Relaxed structures: amorphous SiO2/HfO2 with an oxide layer of 50% P and 50% Sr

Each slab has the added oxide between SiO2 below and HfO2 above. Learned potentials melted, quenched and relaxed it. DFT then relaxed only its middle, for up to 12 steps.

A slab (Hf24O110P4Si24Sr4), relaxed in r2SCAN:
166
Lattice="10.5 0 0 0 10.5 0 0 0 30" pbc="T T F"
O 2.502 4.258 5.253
O 5.231 5.897 5.475
O 10.445 3.09 5.672
Si 3.899 4.96 5.903
O 7.493 2.953 6.097
O 7.966 6.501 6.132
O 4.702 3.563 6.23
Si 1.437 3.488 6.266
Si 9.06 3.06 6.612
Si 6.396 6.218 6.619
O 0.376 6.528 6.645
O 2.119 2.193 6.93
O 3.147 6.063 6.875
Si 6.14 3.351 6.979
Si 9.309 6.097 7.015
O 9.16 4.525 7.256
O 5.918 7.503 7.475
O 9.197 1.808 7.645
O 1.319 4.409 7.626
O 6.425 4.864 7.556
Si 1.668 5.991 7.565
O 5.834 2.175 8.049
O 5.696 10.062 8.214
O 3.481 0.656 8.295
Si 2.323 1.757 8.483
O 9.209 6.753 8.463
Si 6.169 8.598 8.634
Si 5.029 0.92 8.714
O 7.749 8.847 8.826
O 0.892 1.212 9.004
O 1.892 6.64 9.045
Si 9.854 1.72 9.128
O 2.865 2.814 9.598
Si 8.756 7.816 9.589
O 9.919 3.18 9.93
O 9.059 0.68 10.023
O 5.504 7.971 9.957
O 10.256 8.237 10.103
O 5.055 0.956 10.333
Si 0.908 7.072 10.289
O 0.041 5.757 10.686
O 7.857 7.282 10.872
Si 10.443 4.199 11.088
O 6.958 10.267 11.121
Si 2.89 3.147 11.176
Si 6.297 7.534 11.308
O 3.785 9.589 11.345
Si 8.281 0.567 11.431
O 4.229 4.033 11.415
O 1.964 7.571 11.399
O 1.473 3.87 11.548
Si 5.322 10.252 11.516
O 5.651 6.195 11.947
O 8.061 2.03 12.041
Si 2.552 8.914 12.1
O 1.319 9.969 12.175
O 2.924 1.953 12.286
O 9.421 4.19 12.386
Si 5.262 4.713 12.446
O 5.844 8.661 12.381
O 9.212 10.274 12.495
O 6.652 3.98 12.735
O 5.213 0.644 12.9
Si 8.123 3.331 12.965
Si 0.147 0.008 13.142
O 0.53 1.595 13.399
O 2.942 8.506 13.634
Si 2.135 1.843 13.687
O 4.399 5.001 13.816
P 5.62 1.08 14.294
Sr 5.111 7.549 14.404
O 7.114 1.068 14.51
O 2.306 3.229 14.57
O 8.45 3.242 14.561
O 7.772 6.245 14.609
O 0.23 9.7 14.55
O 2.543 0.694 14.741
O 4.92 2.311 14.725
Si 3.366 4.449 14.95
Sr 10.051 4.992 15.168
O 2.27 5.609 15.22
O 5.101 10.305 15.21
Hf 2.181 9.276 15.356
P 7.687 6.782 16.016
O 0.728 7.72 15.961
O 8.208 8.245 16.034
Hf 7.97 2.107 16.252
O 4.2 4.213 16.316
O 9.271 0.729 16.358
O 3.396 8.047 16.419
O 6.206 6.716 16.511
Hf 9.859 9.346 16.479
P 5.294 10.453 16.812
Sr 2.241 1.997 17.005
O 8.574 5.963 16.968
Hf 2.073 6.626 16.991
O 6.329 1.029 17.058
O 1.29 10.052 17.125
O 5.81 9.094 17.174
O 9.099 3.411 17.322
O 3.92 0.255 17.376
O 1.319 4.904 17.872
Hf 5.091 4.363 18.096
O 6.696 3.159 18.367
O 9.221 9.277 18.43
O 3.833 6.005 18.475
Hf 5.489 7.571 18.474
O 1.325 7.712 18.565
O 3.549 3.261 18.735
Hf 8.334 4.725 18.763
O 6.467 5.72 18.892
Hf 2.405 9.448 18.942
O 2.181 0.946 19.402
O 4.1 8.585 19.37
O 6.95 8.644 19.43
Hf 2.291 4.916 19.567
O 9.413 6.096 19.625
P 8.201 9.474 19.566
O 7.994 0.496 19.768
O 5.181 0.938 20.25
Sr 10.405 1.469 20.271
Hf 6.717 2.216 20.267
Hf 0.186 7.437 20.305
Hf 3.569 2.037 20.383
O 8.475 3.406 20.423
O 1.785 3.362 20.704
O 5.176 3.536 20.688
O 1.418 9.174 20.672
O 1.557 6.163 20.805
O 8.991 8.937 20.769
O 3.408 2.387 22.399
O 6.91 2.389 22.397
O 10.41 2.387 22.398
O 3.409 7.637 22.401
O 6.913 7.638 22.4
O 10.411 7.637 22.4
O 3.414 4.914 22.594
O 6.915 4.916 22.592
O 10.416 4.915 22.595
O 3.413 10.163 22.595
O 6.914 10.164 22.592
O 10.414 10.163 22.594
Hf 1.664 3.799 22.884
Hf 5.165 3.8 22.882
Hf 8.665 3.801 22.882
Hf 1.663 9.049 22.886
Hf 5.164 9.051 22.884
Hf 8.664 9.05 22.884
Hf 3.415 1.136 23.983
Hf 6.915 1.137 23.981
Hf 10.414 1.136 23.982
Hf 3.416 6.384 23.985
Hf 6.916 6.385 23.984
Hf 10.416 6.385 23.985
O 1.66 2.429 24.357
O 5.162 2.43 24.353
O 8.661 2.43 24.354
O 1.667 5.237 24.409
O 5.167 5.239 24.408
O 8.665 5.239 24.408
O 1.661 7.679 24.36
O 5.162 7.68 24.356
O 8.664 7.68 24.358
O 1.665 10.488 24.409
O 5.166 10.489 24.407
O 8.664 10.489 24.408

A slab (Hf24O110P4Si24Sr4), relaxed in r2SCAN:
166
Lattice="10.5 0 0 0 10.5 0 0 0 30" pbc="T T F"
O 4.016 4.548 5.462
O 9.2 5.596 5.534
O 5.059 8.904 5.543
O 1.372 5.433 5.581
O 3.246 7.139 5.642
O 6.581 5.103 5.668
O 7.426 7.683 5.707
O 5.934 2.507 5.826
O 7.062 10.428 5.78
O 8.515 2.015 5.929
O 2.529 9.743 5.92
Si 2.9 5.617 6.049
O 0.161 3.307 6.102
Si 5.436 4.038 6.133
Si 7.759 6.128 6.116
O 0.315 0.647 6.232
Si 3.629 8.592 6.213
Si 6.535 8.962 6.209
Si 0.003 4.905 6.255
Si 7.073 1.446 6.36
Si 9.963 1.967 6.632
Si 1.467 10.311 7.005
O 5.168 4.098 7.749
O 2.956 5.472 7.675
O 7.894 6.068 7.727
O 0.84 8.974 7.723
O 3.792 8.636 7.849
O 6.391 8.9 7.848
O 10.377 5.223 7.854
O 7.075 1.338 7.978
O 2.117 0.875 8.079
O 5.305 6.587 8.208
O 9.82 1.981 8.252
Si 4.356 5.309 8.473
O 4.625 1.343 8.557
Si 5.158 8.145 8.591
Si 9.157 5.873 8.707
Si 0.114 8.657 9.137
O 9.71 7.323 9.215
Si 3.153 1.284 9.254
Si 6.086 1.606 9.274
O 9.668 9.961 9.336
Si 9.793 1.054 9.56
O 6.562 3.082 9.796
O 2.965 2.748 9.939
O 8.644 4.904 9.899
O 4.058 5.339 10.038
O 5.095 8.355 10.161
O 1.262 8.578 10.286
O 3.054 0.092 10.363
O 0.618 1.4 10.424
O 8.581 1.403 10.548
O 5.942 0.744 10.676
Si 7.46 4.106 10.668
Si 2.183 9.524 11.209
O 6.414 5.171 11.255
Si 2.597 3.483 11.371
O 1.437 4.52 11.511
Si 4.829 5.309 11.462
Si 4.773 8.251 11.728
Si 0.895 1.298 12.024
O 8.124 3.41 11.988
Si 8.52 1.844 12.114
O 4.061 4.01 12.094
O 3.254 8.708 12.102
O 4.774 6.725 12.244
Si 5.949 0.442 12.307
O 2.18 2.198 12.35
O 1.231 10.247 12.315
O 5.761 9.282 12.487
O 7.454 0.88 12.817
O 10.023 1.771 12.776
O 4.869 1.077 13.29
Sr 0.301 4.344 13.652
O 3.082 5.46 14.336
Sr 4.371 3.298 14.508
O 8.715 3.528 14.835
O 6.369 4.648 14.836
Sr 4.033 9.739 14.821
O 1.74 2.754 14.858
O 1.585 0.172 15.235
P 7.666 4.322 15.564
P 2.571 6.152 15.56
O 6.405 9.229 15.569
O 1.049 5.74 15.699
O 2.685 7.704 15.676
P 1.71 1.615 15.818
O 8.659 10.442 15.948
O 8.343 5.706 15.96
O 10.028 8.051 16.255
P 7.221 10.195 16.424
O 6.432 1.005 16.622
O 3.048 1.637 16.62
Hf 0.069 9.842 16.589
O 0.456 1.626 16.737
O 3.383 5.778 16.846
O 7.212 3.689 16.93
Sr 6.491 7.027 17.025
Hf 10.038 6.262 17.075
O 1.747 9.179 17.834
O 7.317 9.516 17.844
O 4.692 8.404 18.047
O 9.526 4.457 18.149
Hf 2.906 7.443 18.07
O 4.782 3.557 18.205
Hf 6.547 2.339 18.266
O 1.601 3.654 18.28
O 1.096 6.516 18.346
O 8.684 7.083 18.537
O 9.954 10.187 18.481
Hf 3.131 2.376 18.644
Hf 10.236 2.481 18.551
O 8.383 1.849 18.713
O 4.875 0.972 19.024
O 1.517 1.244 19.315
O 6.551 5.896 19.367
Hf 8.556 8.884 19.392
O 3.316 6.041 19.59
Hf 4.985 9.584 19.636
Hf 1.257 9.824 19.709
Hf 4.989 4.799 19.823
Hf 1.361 5.03 19.818
Hf 8.52 5.146 19.812
O 6.653 3.414 20.146
O 3.111 8.876 20.122
O 10.291 3.354 20.309
O 3.231 3.459 20.319
O 10.293 8.619 20.345
O 6.707 8.762 20.26
O 10.177 5.918 20.422
O 1.456 4.613 21.901
O 4.958 4.614 21.9
O 8.456 4.613 21.899
O 1.455 9.865 21.913
O 4.958 9.864 21.91
O 8.454 9.865 21.915
O 1.456 2.084 22.1
O 4.954 2.086 22.101
O 8.454 2.086 22.101
O 1.456 7.339 22.105
O 4.955 7.338 22.104
O 8.456 7.338 22.105
Hf 3.205 3.199 22.384
Hf 6.704 3.2 22.383
Hf 10.206 3.199 22.382
Hf 3.206 8.451 22.395
Hf 6.705 8.452 22.396
Hf 10.206 8.453 22.397
Hf 1.455 0.616 23.495
Hf 4.955 0.614 23.494
Hf 8.454 0.618 23.496
Hf 1.455 5.861 23.487
Hf 4.955 5.861 23.487
Hf 8.455 5.86 23.487
O 3.204 1.759 23.915
O 6.703 1.761 23.913
O 10.206 1.761 23.912
O 3.206 4.565 23.857
O 6.708 4.566 23.857
O 10.205 4.565 23.857
O 3.204 7.005 23.917
O 6.703 7.006 23.916
O 10.206 7.005 23.916
O 3.209 9.817 23.869
O 6.703 9.819 23.871
O 10.206 9.819 23.872

A slab (Hf24O110P4Si24Sr4), relaxed in r2SCAN:
166
Lattice="10.5 0 0 0 10.5 0 0 0 30" pbc="T T F"
O 6.726 3.791 5.326
O 4.233 2.712 5.396
O 1.91 1.123 5.785
O 9.252 4.657 5.822
Si 5.255 3.833 6.011
O 4.84 5.424 5.99
O 0.233 6.815 6.139
O 0.331 9.541 6.161
Si 3.357 1.663 6.312
Si 7.985 3.82 6.354
O 4.16 0.255 6.54
O 8.543 8.26 6.615
O 8.288 2.269 6.672
Si 10.364 5.351 6.777
Si 10.164 8.204 6.774
Si 1.011 0.326 6.887
O 1.026 4.237 6.92
O 6.202 9.382 7.014
O 4.175 7.852 7.146
Si 4.406 6.244 7.355
Si 4.647 9.438 7.393
O 10.489 1.35 7.592
O 2.946 2.609 7.593
O 5.408 3.419 7.608
O 7.623 4.59 7.744
O 3.037 5.492 7.746
Si 7.622 9.087 7.667
Si 8.918 1.454 7.91
Si 2.288 4.052 7.921
O 8.337 10.475 8.004
O 1.908 10.267 8.111
O 9.9 5.67 8.31
O 10.433 8.205 8.388
Si 6.268 4.406 8.597
O 5.475 5.844 8.564
O 4.267 9.809 8.934
O 7.386 8.302 9.053
O 8.599 2.178 9.308
Si 10.288 6.881 9.315
O 1.843 3.948 9.453
Si 2.775 10.198 9.456
O 6.607 3.761 10.044
O 1.218 6.503 10.001
O 2.653 1.099 10.273
O 9.163 7.154 10.472
O 2.317 9.054 10.504
Si 7.722 2.674 10.554
Si 1.721 5.086 10.587
Si 7.878 8.169 10.597
O 8.348 9.63 11.169
O 6.946 1.442 11.277
O 3.142 5.083 11.378
O 0.52 4.579 11.524
O 8.762 3.283 11.63
O 6.658 7.69 11.566
Si 2.201 1.431 11.801
O 0.663 1.968 11.906
Si 2.652 9.01 12.091
Si 7.618 0.175 12.178
Si 10.275 3.316 12.175
O 4.137 8.451 12.335
O 3.224 2.561 12.369
O 2.453 0.049 12.644
Si 3.463 4.172 12.709
O 1.53 8.033 12.756
Si 5.728 8.37 12.773
O 6.225 9.968 12.75
O 8.35 0.857 13.388
O 4.874 4.228 13.42
Sr 5.664 1.927 13.702
O 10.27 3.707 13.761
O 2.335 4.672 13.754
O 0.258 6.26 13.905
O 9.781 8.533 13.886
P 0.559 7.792 13.974
O 5.897 7.725 14.207
Si 0.846 4.811 14.343
O 1.412 8.059 15.219
O 1.39 2.301 15.445
Sr 9.461 1.609 15.457
O 7.247 5.317 15.489
Sr 4.925 5.569 15.535
Sr 7.94 8.472 15.636
O 6.729 1.511 15.753
O 1.064 4.74 15.931
P 1.692 3.341 16.491
P 8.204 5.267 16.648
O 9.166 6.497 16.608
O 9.819 9.99 16.626
O 3.211 3.617 16.655
O 8.882 3.873 16.745
Hf 1.081 9.024 16.997
P 6.471 1.662 17.256
O 2.48 10.266 17.294
O 5.844 3.021 17.579
O 5.504 0.583 17.748
O 0.992 3.141 17.803
O 7.868 1.494 17.937
O 7.533 5.529 18.032
O 7.721 8.546 18.21
O 4.993 5.39 18.344
O 2.063 7.733 18.293
O 4.754 8.454 18.594
Hf 4.063 3.474 18.692
O 10.276 8.583 18.658
O 10.184 1.376 18.834
Hf 9.387 3.271 18.761
O 10.119 5.196 18.794
Hf 3.904 10.341 18.83
Hf 8.951 6.932 18.863
Hf 8.937 10.229 18.859
O 2.656 4.84 19.148
Hf 3.705 6.752 19.148
O 3.049 1.826 19.272
O 7.929 3.727 19.958
Hf 6.453 5.048 20.072
Hf 6.342 8.636 20.092
O 2.308 10.071 20.082
Hf 1.2 1.342 20.17
Hf 1.044 5.211 20.216
Hf 1.157 8.448 20.224
O 7.554 6.831 20.257
O 7.685 10.066 20.285
O 5.003 3.631 20.441
O 0.267 3.275 20.494
O 5.067 6.783 20.63
O 10.253 6.876 20.592
O 4.958 10.109 20.552
O 10.372 10.218 20.611
O 2.338 6.847 20.667
O 1.006 1.549 22.264
O 6.256 1.552 22.264
O 1.004 5.039 22.266
O 6.255 5.042 22.266
O 1.002 8.54 22.262
O 6.252 8.545 22.26
O 3.728 1.542 22.464
O 8.977 1.543 22.458
O 3.726 5.04 22.465
O 8.976 5.042 22.462
O 3.724 8.538 22.458
O 8.975 8.543 22.452
Hf 10.092 3.293 22.748
Hf 4.838 6.79 22.748
Hf 10.089 6.792 22.745
Hf 4.837 10.29 22.746
Hf 10.089 10.293 22.744
Hf 4.843 3.292 22.752
Hf 7.504 1.541 23.848
Hf 2.251 8.536 23.849
Hf 7.503 8.542 23.844
Hf 2.254 1.539 23.851
Hf 2.252 5.037 23.853
Hf 7.504 5.042 23.851
O 0.959 3.292 24.226
O 6.21 3.295 24.227
O 0.955 6.789 24.221
O 6.207 6.796 24.219
O 0.956 10.293 24.218
O 6.207 10.296 24.217
O 3.402 3.288 24.278
O 8.651 3.29 24.271
O 3.397 6.789 24.276
O 8.648 6.795 24.27
O 3.396 10.284 24.271
O 8.648 10.29 24.269

A slab (Hf24O110P4Si24Sr4), relaxed in r2SCAN:
166
Lattice="10.5 0 0 0 10.5 0 0 0 30" pbc="T T F"
O 2.177 1.953 5.028
O 4.917 3.121 5.29
O 10.025 1.533 5.446
O 7.594 2.522 5.542
O 1.139 9.95 5.548
O 7.888 10.375 5.675
Si 1.027 1.058 5.806
Si 3.613 2.255 5.801
O 4.228 0.771 5.975
Si 8.544 1.323 6.091
Si 6.32 3.353 6.127
O 6.665 4.953 6.134
O 7.317 7.693 6.072
O 0.892 7.412 6.287
O 9.104 5.886 6.408
O 3.289 8.769 6.426
O 0.946 4.78 6.629
Si 1.653 8.799 6.595
Si 7.544 6.204 6.715
Si 7.343 9.203 6.675
Si 0.102 6.146 6.936
Si 4.272 9.977 6.944
O 3.107 3.1 7.101
O 5.803 9.532 7.067
O 1.308 1.248 7.412
O 6.145 2.661 7.605
Si 2.081 4.221 7.636
O 8.712 1.345 7.735
O 3.034 5.487 7.992
O 8.376 9.32 7.955
O 1.35 9.315 8.137
O 3.615 0.023 8.329
O 7.179 6.339 8.293
Si 2.012 0.276 8.523
O 10.498 6.438 8.516
Si 8.544 0.18 8.859
O 1.373 3.608 8.979
O 5.164 4.671 8.983
Si 5.954 3.277 9.067
Si 3.865 5.505 9.402
O 7.238 0.635 9.734
O 5.158 2.103 9.809
O 7.409 3.533 9.794
Si 7.422 6.631 9.944
O 9.728 10.32 9.874
O 3.726 7.023 10.006
O 1.827 0.748 10.064
Si 0.043 6.472 10.115
O 7.328 8.236 10.245
Si 1.667 3.964 10.521
O 8.996 6.441 10.505
O 3.167 4.578 10.583
O 1.123 7.605 10.662
Si 5.89 0.983 10.772
O 0.613 5.135 10.938
O 6.406 5.89 10.899
O 9.165 1.961 11.095
Si 7.888 2.904 11.186
Si 2.712 7.645 11.163
O 5.848 9.926 11.335
Si 9.375 0.364 11.361
O 3.279 9.203 11.436
Si 1.516 1.148 11.604
O 1.516 2.779 11.615
O 4.392 1.081 11.748
Si 7.08 8.924 11.681
O 6.688 2.028 11.867
O 8.319 9.935 12.123
O 0.223 0.407 12.2
O 8.378 4.043 12.272
P 3.772 10.326 12.422
O 2.859 6.857 12.527
O 2.451 0.557 12.825
Sr 5.181 6.156 12.872
O 6.727 8.042 12.961
Sr 0.896 5.951 13.576
O 4.462 9.916 13.685
P 8.179 3.864 13.806
O 6.754 4.477 14.11
Sr 5.54 2.01 14.193
O 8.193 2.464 14.306
O 9.106 4.9 14.489
O 0.167 7.868 14.793
O 2.458 5.13 15.133
Sr 6.192 9.006 15.132
O 5.781 6.703 15.418
O 4.349 3.531 15.603
Hf 7.416 5.856 15.573
O 8.389 7.671 15.859
O 1.937 2.824 16.033
P 2.98 4.014 15.98
P 9.93 7.886 16.08
O 5.648 0.635 16.214
O 10.108 9.238 16.843
O 10.387 6.754 17.033
O 7.452 4.87 17.291
O 2.881 4.405 17.555
Si 5.402 1.195 17.666
O 9.946 1.791 17.745
Hf 1.392 2.686 17.945
O 3.952 1.862 18.023
O 6.797 1.995 18.182
O 10.486 4.156 18.19
Hf 8.555 3.264 18.345
Hf 10.304 10.418 18.411
O 1.637 0.776 18.774
O 5.591 7.614 18.754
Hf 10.162 6.027 18.909
O 8.561 7.417 18.892
O 5.337 0.064 18.96
Hf 6.775 6.01 18.98
O 1.726 6.364 19.246
O 5.222 4.862 19.373
O 8.602 10.29 19.437
Hf 3.295 4.932 19.52
O 8.511 4.933 19.551
Hf 3.494 1.009 19.845
O 2.22 3.137 19.83
O 0.281 9.136 19.935
Hf 6.968 0.964 20.095
O 8.489 2.431 20.13
O 3.332 9.409 20.363
O 5.165 2.088 20.486
Hf 1.801 7.969 20.524
Hf 5.203 8.383 20.483
Hf 8.646 8.459 20.543
O 3.609 6.764 20.785
O 10.346 6.891 20.838
O 6.928 6.898 20.851
O 6.823 9.514 20.934
O 0.001 4.294 21.623
O 3.491 4.269 21.621
O 6.979 4.208 21.778
O 3.13 1.558 21.861
O 7.071 1.681 22.005
O 0.01 1.813 21.992
Hf 1.642 3.162 22.122
Hf 8.792 3.217 22.107
Hf 5.294 3.251 22.155
O 5.202 7.667 22.548
O 1.7 7.668 22.553
O 8.715 7.664 22.552
Hf 6.977 6.132 22.75
Hf 3.472 6.134 22.75
Hf 10.472 6.131 22.752
O 1.721 5.145 23.249
O 5.222 5.148 23.247
O 1.705 10.239 23.23
O 5.211 10.24 23.218
O 8.705 10.235 23.233
O 8.721 5.141 23.257
Hf 3.452 0.84 23.767
Hf 6.953 0.839 23.779
Hf 10.451 0.837 23.777
O 1.711 2.175 23.932
O 5.21 2.175 23.934
O 8.712 2.171 23.95
Hf 1.708 8.571 24.359
Hf 5.209 8.576 24.353
Hf 8.711 8.567 24.36
O 3.462 7.32 24.491
O 6.962 7.322 24.488
O 10.462 7.316 24.497
O 3.464 9.762 25.07
O 6.951 9.76 25.079
O 10.457 9.757 25.078

A slab (Hf24O110P4Si24Sr4), relaxed in r2SCAN:
166
Lattice="10.5 0 0 0 10.5 0 0 0 30" pbc="T T F"
O 7.251 0.693 5.442
O 4.544 0.043 5.526
O 0.292 7.362 5.473
O 1.915 9.595 5.598
O 9.718 9.804 5.558
O 3.735 7.748 5.667
O 5.562 2.706 5.916
O 0.119 4.393 5.891
Si 0.486 8.895 6.043
Si 3.477 9.357 6.048
Si 5.759 1.071 6.079
Si 8.717 0.44 6.174
O 9.642 1.796 6.173
O 4.323 5.068 6.173
Si 0.344 5.976 6.37
Si 3.5 6.407 6.629
Si 5.507 4.121 6.788
O 1.92 6.02 6.847
Si 10.071 3.192 6.885
O 6.832 5.11 6.92
O 9.479 6.137 7.299
O 8.721 3.647 7.65
O 8.28 10.356 7.646
O 5.866 0.78 7.676
O 0.529 8.757 7.677
O 3.595 9.379 7.677
Si 8.234 5.179 7.787
O 0.654 3.058 8.101
O 4.152 6.838 8.056
O 6.113 8.684 8.062
O 5.189 3.599 8.296
Si 6.819 10.139 8.329
Si 4.563 8.34 8.481
O 0.574 0.648 8.673
Si 0.458 9.596 9.049
O 7.69 5.554 9.249
Si 0.638 2.065 9.37
Si 5.154 3.707 9.9
O 9.614 9.479 9.906
O 6.882 10.301 9.947
O 1.629 9.026 10.003
O 4.359 8.543 10.059
O 9.884 2.441 10.325
O 4.37 5.058 10.328
O 1.895 2.01 10.37
O 4.341 2.476 10.518
O 6.615 3.416 10.573
Si 8.148 5.832 10.79
O 8.406 7.415 10.759
O 9.606 5.041 10.916
O 2.145 6.597 10.896
Si 9.265 8.658 11.244
Si 3.188 1.696 11.274
Si 1.64 8.086 11.331
Si 3.58 5.96 11.445
O 3.753 0.191 11.524
Si 9.76 3.554 11.478
Si 4.195 9.025 11.63
Si 6.909 10.266 11.564
O 7.259 5.473 12.037
O 0.142 8.168 11.975
O 6.689 1.254 12.147
Si 6.863 2.92 12.114
O 4.542 7.088 12.076
O 8.308 9.63 12.13
O 5.699 9.361 12.243
O 8.51 3.098 12.444
O 2.736 8.686 12.369
O 0.555 3.57 12.496
O 3.038 4.893 12.621
O 2.827 2.288 12.82
Si 2.065 3.74 13.2
O 5.832 3.292 13.267
Sr 5.79 5.686 13.774
Sr 5.099 1.097 14.077
O 8.738 0.982 14.332
Sr 9.711 3.301 14.663
O 10.409 9.543 14.657
O 1.727 3.993 14.756
P 9.14 10.284 15.105
O 7.958 9.174 15.223
O 4.718 9.391 15.198
O 4.193 6.797 15.378
O 7.349 4.101 15.468
O 2.46 8.363 15.835
P 4.039 8.248 15.856
O 6.655 7.182 16.078
O 9.2 7.153 16.178
O 6.208 1.875 16.318
P 7.924 7.977 16.264
O 2.129 0.618 16.373
Sr 2.242 5.725 16.356
Hf 0.96 9.514 16.44
P 7.237 3.022 16.506
O 9.526 0.07 16.595
O 8.695 2.538 16.814
O 4.384 8.158 17.429
O 7.909 8.504 17.73
O 6.721 3.493 17.915
O 0.661 7.979 17.856
O 0.265 5.24 17.974
O 4.325 5.462 18.008
Hf 5.812 6.746 18.116
O 4.263 0.199 18.197
Hf 2.452 1.228 18.23
O 7.669 5.855 18.283
Hf 9.525 6.778 18.337
O 0.697 10.474 18.317
O 7.567 0.629 18.428
Hf 9.523 1.357 18.393
O 3.829 2.719 18.433
O 0.879 2.518 18.537
Hf 5.738 1.591 18.57
O 5.936 8.2 19.55
O 9.102 2.993 19.556
Hf 0.459 4.163 19.626
Hf 4.22 4.288 19.639
Hf 4.158 9.279 19.646
Hf 7.541 4.304 19.68
Hf 7.659 9.502 19.662
O 2.546 8.151 19.819
O 9.396 8.18 19.831
Hf 0.807 9.076 19.751
O 2.44 0.24 20.111
O 9.382 0.224 20.129
O 5.885 2.963 20.066
O 2.325 4.899 20.056
O 9.388 5.487 20.147
O 5.842 5.566 20.094
O 5.861 0.175 20.182
O 0.627 4.298 21.791
O 4.126 4.296 21.789
O 7.624 4.298 21.792
O 0.628 9.549 21.788
O 4.125 9.545 21.79
O 7.624 9.548 21.787
O 0.627 1.575 21.984
O 4.125 1.572 21.984
O 7.625 1.574 21.983
O 0.625 6.823 21.982
O 4.125 6.821 21.983
O 7.625 6.823 21.983
Hf 2.375 0.458 22.275
Hf 5.875 0.458 22.274
Hf 9.375 0.461 22.27
Hf 2.374 5.707 22.272
Hf 5.874 5.707 22.274
Hf 9.374 5.709 22.275
Hf 0.627 3.043 23.375
Hf 4.126 3.042 23.372
Hf 7.626 3.043 23.374
Hf 0.626 8.293 23.371
Hf 4.126 8.291 23.373
Hf 7.626 8.294 23.37
O 2.376 4.334 23.745
O 5.873 4.334 23.747
O 9.375 4.337 23.747
O 2.375 9.584 23.746
O 5.876 9.584 23.745
O 9.375 9.586 23.74
O 2.376 1.893 23.801
O 5.876 1.893 23.8
O 9.375 1.895 23.799
O 2.374 7.143 23.797
O 5.876 7.143 23.799
O 9.375 7.146 23.798
